Relaxed structures: amorphous Zr41Hf37La22 oxide

A learned potential made each cell by melting and quenching, and DFT then relaxed it at 0 K.

A cell of the glass, with its volume free (Hf13La8O66Zr14), relaxed in r2SCAN+rVV10:
101
Lattice="11.0877 0 0 0 11.0877 0 0 0 11.0877" pbc="T T T"
Hf 0.824 1.21 0.043
O 3.304 9.653 0.009
Zr 10.122 7.078 0.473
O 1.095 7.464 0.528
O 6.757 9.748 0.548
O 2.609 1.39 0.74
O 9.043 3.969 1.018
O 0.972 10.519 1.074
O 4.998 0.886 1.223
O 5.237 7.626 1.187
O 10.782 1.895 1.523
Zr 5.464 5.453 1.457
Hf 10.93 4.069 1.594
O 8.956 8.314 1.596
O 3.205 6.069 1.662
O 7.689 1.048 1.804
Hf 3.271 10.849 1.833
O 4.715 3.57 1.945
La 9.595 10.685 1.921
O 10.675 5.998 2.119
Zr 7.01 8.42 2.146
O 1.651 3.483 2.345
Hf 6.098 2.048 2.455
O 7.103 6.397 2.54
O 4.855 9.695 2.619
Hf 3.964 7.693 2.835
O 2.449 8.906 2.994
Hf 3.135 4.397 3.175
O 7.035 3.569 3.47
O 4.765 5.788 3.548
O 2.767 0.648 3.55
O 7.688 9.779 3.588
O 10.477 3.801 3.668
O 10.765 10.742 3.927
O 5.507 0.979 4.012
La 0.656 1.784 4.026
O 5.68 8.016 4.114
O 2.156 5.64 4.379
Zr 8.688 3.53 4.513
La 11.034 6.21 4.454
Hf 5.766 10.099 4.463
Zr 6.662 6.136 4.599
O 3.267 3.217 4.849
O 8.692 5.558 4.819
La 1.711 9.54 5.128
O 9.409 1.737 5.315
Zr 3.775 1.305 5.412
O 10.736 8.252 5.397
La 9.195 9.891 5.55
O 4.148 10.343 5.601
O 5.795 4.776 5.822
O 1.756 0.805 5.895
O 7.33 7.311 6.138
O 2.677 7.553 6.219
O 5.566 1.866 6.388
La 3.388 5.271 6.449
O 6.741 10.161 6.355
O 8.39 3.712 6.566
Hf 6.417 3.51 7.238
O 0.056 5.168 7.178
Zr 9.406 2.094 7.392
O 0.37 2.421 7.406
O 9.861 0.082 7.53
O 4.942 6.92 7.539
La 9.13 6.13 7.551
O 2.082 9.891 7.648
O 3.631 1.173 7.732
Zr 6.671 8.445 7.654
Zr 5.737 0.375 7.835
Hf 1.686 0.795 7.927
O 8.809 8.546 7.852
Hf 3.201 8.257 7.967
O 7.382 1.797 8.193
O 4.87 9.486 8.337
O 4.84 4.03 8.354
O 7.247 4.968 8.538
Hf 0.626 4.014 8.761
O 2.35 5.118 8.766
O 7.273 10.307 9.032
O 9.712 3.391 9.111
Zr 9.341 10.071 9.139
O 1.707 7.702 9.221
Zr 5.455 5.845 9.319
O 1.679 2.296 9.546
O 6.554 7.703 9.538
O 0.631 10.943 9.557
O 5.279 0.516 9.82
O 4.015 7.369 9.899
O 9.381 6.014 10.056
Zr 8.187 4.165 10.399
O 10.333 8.849 10.435
Zr 5.222 9.075 10.444
La 4.125 2.551 10.475
O 9.109 0.378 10.644
Hf 2.401 6.126 10.608
Hf 1.306 9.189 10.563
O 4.221 4.986 10.775
Zr 7.073 0.675 10.891
O 6.707 2.704 10.906
O 0.782 4.695 10.871
O 6.729 5.485 11.016

A cell of the glass, with its volume free (Hf13La8O66Zr14), relaxed in r2SCAN+rVV10:
101
Lattice="10.9327 0 0 0 10.9327 0 0 0 10.9327" pbc="T T T"
O 0.911 2.717 0.051
Hf 6.417 4.116 0.092
O 4.435 4.406 0.482
O 3.959 1.725 0.636
O 1.454 10.609 0.643
O 10.729 5.293 0.652
O 9.492 10.316 0.809
Hf 1.36 6.765 0.881
Zr 8.73 5.996 1.059
O 3.562 7.003 1.138
La 5.933 8.31 1.213
O 6.519 2.463 1.338
O 6.702 5.72 1.323
O 8.425 7.989 1.274
O 4.33 10.085 1.402
O 9.583 1.988 1.701
O 6.879 0.045 2.097
Zr 4.942 0.97 2.15
O 0.552 7.993 2.442
La 0.387 3.726 2.5
O 2.78 3.254 2.742
La 4.069 5.338 2.699
Hf 7.928 1.851 2.788
O 9.301 5.275 2.787
O 1.713 5.806 2.826
La 2.277 9.741 2.781
La 9.362 9.334 2.994
O 5.328 7.3 3.217
O 0.295 10.67 3.478
O 3.499 0.694 3.645
O 5.911 1.814 3.98
O 7.885 3.449 3.985
O 8.645 0.598 4.228
Hf 0.748 6.921 4.314
O 0.824 2.339 4.352
Zr 2.863 2.392 4.546
O 9.691 7.314 4.51
Hf 8.868 5.167 4.726
O 2.125 8.365 4.745
O 7.5 8.686 4.737
O 4.29 3.991 4.841
O 0.042 5.006 4.763
Zr 10.601 0.813 4.997
O 6.82 5.468 5.032
Zr 5.898 7.391 5.054
Hf 6.218 3.449 5.242
La 6.508 10.797 5.415
O 4.825 9.085 5.458
O 4.113 6.532 5.765
O 10.216 9.645 5.804
O 9.361 3.533 6.05
Zr 8.86 8.224 6.34
O 1.321 0.631 6.358
O 2.013 3.789 6.422
O 3.861 1.951 6.548
O 1.026 6.638 6.516
Zr 3.162 8.257 6.52
O 6.894 2.007 6.679
O 9.001 6.139 6.654
O 9.707 0.935 6.941
Zr 0.048 4.719 6.859
Zr 3.715 4.865 6.907
O 5.645 4.173 7.125
O 7.607 9.764 7.212
O 6.707 7.41 7.29
Hf 1.947 1.961 7.685
Hf 8.7 2.438 7.671
Zr 10.877 10.297 7.719
O 1.629 9.051 7.776
O 4.198 9.362 7.901
O 0.263 3.044 8.119
O 3.122 6.526 8.124
Zr 5.149 2.164 8.19
O 10.028 8.337 8.171
Zr 7.491 5.826 8.349
O 8.873 4.307 8.401
Hf 6.099 9.134 8.498
Hf 0.933 7.321 8.655
O 5.784 0.288 8.841
O 3.619 3.911 8.802
O 0.187 5.479 8.786
O 1.072 0.575 9.023
O 3.346 1.577 9.143
O 6.647 2.768 9.431
O 9.738 10.496 9.405
O 5.856 5.494 9.521
O 9.371 2.042 9.681
O 8.324 6.845 9.795
Zr 10.328 3.954 9.981
O 5.04 8.032 9.982
La 3.151 10.18 9.986
Hf 3.916 6.279 10.084
O 2.292 7.759 10.149
O 7.234 9.415 10.177
Hf 9.196 8.733 10.301
La 7.507 0.766 10.581
O 10.876 7.68 10.579
Hf 2.947 3.18 10.654
O 2.195 5.154 10.755
Zr 10.846 0.709 10.881
O 8.458 4.274 10.913

A cell of the glass, with its volume free (Hf13La8O68Zr15), relaxed in r2SCAN+rVV10:
104
Lattice="11.1484 0 0 0 11.1484 0 0 0 11.1484" pbc="T T T"
O 5.547 1.786 0.134
Zr 10.307 0.328 0.209
O 10.033 9.458 0.184
O 7.465 8.743 0.523
O 1.014 4.184 0.722
O 5.738 4.791 0.665
O 10.967 6.589 0.794
O 2.546 6.982 0.898
Zr 9.132 7.654 1.049
O 2.734 2.188 1.072
Hf 4.499 3.288 1.22
La 6.727 10.842 1.31
Zr 2.233 0.119 1.414
O 3.067 9.488 1.493
Zr 10.141 4.565 1.612
O 8.306 3.325 1.949
O 0.357 10.737 1.913
O 9.039 0.402 2.164
O 10.868 2.604 2.204
O 8.671 6.015 2.183
La 4.563 6.796 2.219
O 3.435 4.349 2.547
O 5.838 8.778 2.602
Hf 1.728 3.288 2.682
La 1.005 7.466 2.714
O 9.826 8.484 2.721
O 5.247 2.158 2.804
O 0.7 5.038 3.096
O 2.099 1.186 3.298
Hf 9.139 2.171 3.401
Zr 10.154 10.286 3.422
O 3.076 7.804 3.669
O 6.992 11.074 3.697
La 7.537 4.954 3.973
O 9.707 4.016 4.165
O 5.377 5.887 4.322
O 0.817 9.504 4.284
Zr 6.1 9.405 4.404
O 10.402 0.956 4.543
Zr 5.701 1.415 4.503
O 4.48 10.732 4.463
O 7.479 2.517 4.645
O 1.572 3.216 4.838
O 11.076 6.771 4.848
Hf 2.94 9.348 4.913
Zr 1.164 1.174 5.122
Hf 0.23 4.839 5.185
O 7.146 7.698 5.18
O 9.444 9.521 5.31
Hf 11.09 8.44 5.941
O 4.639 8.537 5.863
O 2.181 10.913 6.02
O 5.091 2.564 6.115
Zr 5.585 6.512 6.194
O 1.986 8.147 6.261
O 6.748 10.229 6.447
O 6.951 5.021 6.47
O 1.722 5.401 6.539
Hf 8.133 8.694 6.642
O 10.404 4.129 6.838
O 9.612 7.396 7.042
O 0.958 1.819 7.135
O 8.915 1.092 7.315
La 2.977 3.529 7.251
Hf 6.643 3.17 7.356
O 4.138 5.889 7.54
O 4.224 0.179 7.75
O 6.421 7.849 7.75
O 0.183 9.401 7.672
Hf 5.126 9.603 7.66
Hf 2.289 6.899 7.791
Zr 10.271 2.393 7.903
O 8.374 3.448 8.476
O 3.45 8.767 8.468
La 1.855 10.898 8.466
O 6.555 1.494 8.608
La 9.424 5.563 8.581
O 8.467 9.256 8.617
O 5.356 3.81 8.709
Zr 8.105 0.111 8.853
O 0.487 6.865 8.984
O 1.438 4.354 9.133
O 3.045 2.003 9.177
Hf 10.549 8.799 9.445
O 6.147 10.163 9.415
O 10.254 10.971 9.351
Hf 4.779 0.982 9.549
O 6.901 5.933 9.606
O 3.021 6.643 9.684
O 10.771 2.376 9.842
Zr 7.012 7.968 9.833
Zr 4.844 5.513 9.883
O 9.076 7.374 10.087
O 1.338 9.077 10.183
Zr 1.599 2.778 10.437
O 3.674 10.728 10.528
Zr 1.408 5.854 10.7
O 5.106 7.576 10.722
Hf 3.217 8.646 10.707
O 8.265 0.825 10.792
La 7.563 3.341 10.77
O 3.459 4.273 10.779
O 1.169 0.704 10.895
O 9.485 4.593 10.889

A cell of the glass, with its volume free (Hf13La8O68Zr15), relaxed in r2SCAN+rVV10:
104
Lattice="11.2437 0 0 0 11.2437 0 0 0 11.2437" pbc="T T T"
O 2.004 6.106 0.026
Hf 11.139 0.185 0.087
O 3.741 1.438 0.445
O 11.162 4.319 0.402
Zr 1.91 8.235 0.621
O 1.526 10.32 0.579
La 6.864 1.915 0.799
O 8.691 3.598 0.767
La 2.344 3.428 0.929
La 7.317 5.887 0.894
O 6.14 7.989 0.861
O 8.921 7.582 1.025
O 9.948 10.075 1.058
O 3.709 8.773 1.294
O 10.753 1.712 1.586
O 6.025 3.728 1.944
Zr 10.262 3.956 2.239
O 0.968 7.353 2.167
La 3.011 11.1 2.433
O 3.387 5.049 2.482
Hf 5.199 8.322 2.636
O 7.833 0.912 2.694
O 2.218 1.986 2.693
O 9.675 5.682 2.874
O 5.92 6.387 2.99
La 10.124 8.356 2.988
O 5.105 10.308 3.042
O 0.926 4.242 3.096
Zr 9.745 0.956 3.151
Hf 5.043 4.597 3.42
Hf 1.843 6.101 3.458
O 1.011 9.811 3.573
O 6.946 8.562 3.75
O 3.524 7.564 3.828
O 9.515 2.935 3.885
O 9.683 10.51 4.219
Zr 1.854 2.637 4.514
O 7.69 5.204 4.543
La 6.921 10.769 4.455
O 3.989 3.267 4.649
O 0.273 6.579 4.7
O 2.523 0.597 4.794
O 0.01 1.371 4.79
Zr 9.636 5.503 5.014
Zr 6.874 6.913 4.995
O 8.933 7.483 5.057
Zr 0.585 10.655 5.242
O 2.585 5.449 5.329
O 5.135 5.578 5.35
O 0.126 4.115 5.765
Hf 3.761 7.2 5.81
O 5.127 10.916 5.982
Zr 9.943 2.579 6.09
O 5.459 8.147 6.222
O 7.738 9.697 6.542
O 8.187 1.64 6.588
O 2.336 2.448 6.554
Zr 4.089 4.05 6.595
O 8.929 4.246 6.573
O 2.026 7.759 6.587
Zr 3.434 0.591 6.722
Zr 1 5.903 6.699
O 10.657 9.578 6.769
O 1.826 10.6 6.855
Zr 9.135 8.288 7.027
O 10.256 6.425 7.081
O 4.855 2.151 7.176
O 7.645 6.658 7.258
Hf 5.911 9.895 7.562
O 10.931 1.816 7.672
O 5.955 4.313 7.653
O 2.263 4.53 7.712
O 4.067 6.153 7.671
Hf 6.71 2.405 8.019
La 9.163 0.084 8.315
O 6.743 0.304 8.413
Zr 8.893 5.2 8.384
O 4.121 10.492 8.396
Hf 1.426 2.735 8.511
Zr 5.987 6.296 8.501
La 1.432 9.166 8.507
O 1.204 6.551 8.746
O 2.714 1.265 8.795
O 5.954 8.354 8.931
O 8.734 9.003 8.943
O 8.449 3.171 9.013
O 10.823 4.329 9.068
Hf 3.023 5.778 9.478
O 7.336 5.495 9.739
O 10.871 10.33 9.697
O 9.592 6.611 9.828
Hf 4.391 0.849 9.922
O 5.843 2.247 9.894
O 2.64 3.848 9.944
O 2.999 8.213 10.026
O 4.831 6.257 10.245
O 0.517 1.972 10.326
Hf 0.132 5.916 10.358
Hf 9.908 2.931 10.459
O 9.197 1.061 10.601
O 0.221 8.008 10.72
Zr 4.926 8.672 10.662
Hf 9.592 8.657 10.737
O 5.328 10.598 10.889

A cell of the glass, with its volume free (Hf13La8O66Zr14), relaxed in r2SCAN+rVV10:
101
Lattice="11.1936 0 0 0 11.1936 0 0 0 11.1936" pbc="T T T"
O 7.97 0.253 0.097
Zr 1.326 9.174 0.449
Zr 0.869 1.23 0.469
Zr 9.633 10.189 0.49
O 4.833 6.5 0.557
O 11.187 3.377 0.785
Hf 4.216 10.615 1.007
O 9.873 6.06 1.094
O 10.095 1.035 1.163
O 5.778 9.309 1.181
Zr 0.565 5.331 1.514
O 7.4 7.241 1.583
O 1.292 7.329 1.639
La 7.336 4.938 1.666
O 0.417 10.299 1.776
O 8.473 2.807 1.865
Zr 3.328 7.214 1.859
O 3.055 9.236 1.894
O 2.727 5.147 2.027
O 5.216 3.98 2.215
O 4.185 0.901 2.254
O 1.234 1.628 2.424
O 9.207 9.567 2.353
Hf 7.349 9.043 2.6
Hf 10.379 2.579 2.666
La 6.458 1.755 3.002
O 10.969 4.448 3.195
O 6.7 10.683 3.617
Hf 3.992 4.524 3.727
O 3.929 6.761 3.704
Hf 2.865 1.417 3.796
O 7.699 5.194 3.93
O 2.405 3.366 4.102
La 9.543 6.519 4.168
La 11.002 10.373 4.215
O 10.146 1.565 4.307
O 7.571 8.188 4.306
O 4.666 2.441 4.388
O 7.522 2.701 4.742
O 2.109 9.136 5.043
O 1.436 0.762 5.145
O 3.808 0.202 5.195
O 5.183 4.877 5.374
O 10.406 8.186 5.399
O 5.022 8.911 5.423
Hf 3.455 7.737 5.547
Hf 6.798 9.731 5.49
O 8.913 10.383 5.617
O 10.296 4.964 5.736
Zr 7.128 4.453 5.758
La 0.83 3.322 5.886
O 2.729 5.758 5.978
Zr 4.857 1.538 6.348
La 8.627 1.481 6.374
O 8.026 6.268 6.54
Zr 2.386 10.576 6.541
O 6.535 0.222 6.591
O 6.255 2.809 6.964
O 3.346 2.922 6.987
Hf 9.673 9.06 7.038
O 0.232 10.177 7.001
O 10.743 1.867 7.244
Zr 4.011 4.849 7.194
O 4.76 7.041 7.186
O 7.479 8.849 7.303
O 2.774 8.703 7.479
O 8.418 3.91 7.571
Zr 9.798 5.398 7.604
O 4.22 0.236 7.806
O 0.529 4.493 7.94
Zr 6.689 7.035 7.91
O 6.04 5.07 7.956
O 1.858 0.465 8.389
O 9.764 7.39 8.38
Hf 11.05 0.394 8.517
O 9.275 10.591 8.451
Hf 6.754 3.386 8.901
Hf 3.626 7.681 8.91
O 3.477 5.673 9.044
O 7.814 1.686 9.098
La 6.926 10.672 9.102
O 5.511 8.377 9.336
Zr 3.506 1.137 9.466
O 4.823 2.837 9.517
O 9.922 5.078 9.742
Zr 0.395 3.874 9.817
O 7.392 6.514 9.87
O 10.558 1.995 9.952
O 2.107 2.52 10.394
O 4.998 0.136 10.474
Zr 9.414 7.001 10.486
O 0.127 10.777 10.473
O 2.905 8.28 10.646
O 7.413 3.644 10.804
O 1.467 5.213 10.845
O 8.15 8.856 10.777
Hf 8.744 2.064 11.017
O 10.716 8.418 11.027
La 3.714 4.371 11.085
Hf 6.323 7.769 11.134
O 2.524 11.164 11.186

A cell of the glass, with its volume free (Hf13La6O63Zr14), relaxed in r2SCAN+rVV10:
96
Lattice="10.8845 0 0 0 10.8845 0 0 0 10.8845" pbc="T T T"
O 10.038 9.12 0.006
O 2.457 2.289 0.114
O 8.763 6.957 0.216
Zr 8.529 4.857 0.447
O 0.894 7.223 0.401
La 6.52 1.187 0.566
O 5.041 2.884 0.82
O 4.337 5.239 0.983
O 6.362 8.163 1.006
Hf 2.641 6.497 1.161
O 8.116 10.267 1.24
Hf 10.13 10.827 1.225
Zr 4.589 9.101 1.288
O 7.741 3.175 1.369
O 6.805 5.575 1.434
La 0.728 3.253 1.498
Hf 10.168 7.528 1.596
O 1.252 0.24 1.773
O 9.872 5.228 1.998
O 9.768 1.699 2.159
Hf 5.774 4.07 2.29
O 5.771 10.411 2.296
O 3.507 7.889 2.449
O 1.838 5.229 2.49
O 10.018 9.349 2.704
O 8.285 7.392 2.997
O 6.18 2.145 3.144
Hf 7.664 9.29 3.119
Zr 8.25 2.441 3.318
O 10.854 7.001 3.515
O 4.385 4.202 3.695
O 1.319 2.787 3.788
O 7.698 4.354 3.785
Zr 1.682 0.232 3.861
Hf 9.167 5.771 3.916
O 7.827 0.44 3.968
O 3.657 0.16 4.063
O 1.643 9.144 4.146
Hf 2.57 4.557 4.184
Zr 5.636 0.488 4.27
O 6.092 9.27 4.544
La 3.752 8.38 4.929
Zr 10.627 8.477 4.897
O 9.457 2.177 4.969
O 8.706 9.248 5.01
O 0.014 10.617 5.142
O 10.256 4.581 5.273
O 2.825 6.243 5.257
Hf 9.06 0.304 5.661
O 9.277 6.851 5.702
O 1.811 1.221 5.826
Zr 0.383 2.798 5.84
O 5.787 1.288 6.114
O 2.184 3.892 6.075
O 4.918 4.238 6.719
O 2.802 9.584 6.695
La 7.144 8.199 6.933
La 3.688 2.183 6.958
Hf 9.332 5.215 7.035
O 4.623 7.262 6.967
O 0.085 8.756 7.027
O 7.395 5.788 7.146
Zr 3.479 5.603 7.151
Zr 1.206 10.557 7.218
O 8.018 10.707 7.222
O 10.412 1.208 7.267
O 5.451 9.895 7.546
O 8.336 3.443 7.703
O 10.882 3.757 7.709
Zr 6.471 0.592 8.134
Zr 6.427 4.25 8.078
O 2.05 6.566 8.383
O 2.374 0.918 8.514
O 2.69 3.896 8.531
O 10.28 6.212 8.529
O 8.827 8.639 8.687
La 3.84 8.754 8.689
O 5.391 2.378 8.828
Zr 9.694 2.254 8.95
Hf 10.709 8.182 9.038
Zr 1.015 4.962 9.098
O 4.786 5.269 9.183
O 1.306 9.611 9.2
O 6.446 7.705 9.315
O 8.014 1.511 9.54
O 7.189 4.965 9.842
O 6.467 10.331 9.916
O 10.186 3.869 10.3
Hf 1.963 0.457 10.415
O 10.794 1.017 10.403
Zr 3.791 3.762 10.36
Hf 7.793 8.845 10.436
Hf 5.806 6.383 10.699
O 2.03 4.843 10.839
O 3.99 7.548 10.779
O 3.642 10.321 10.882
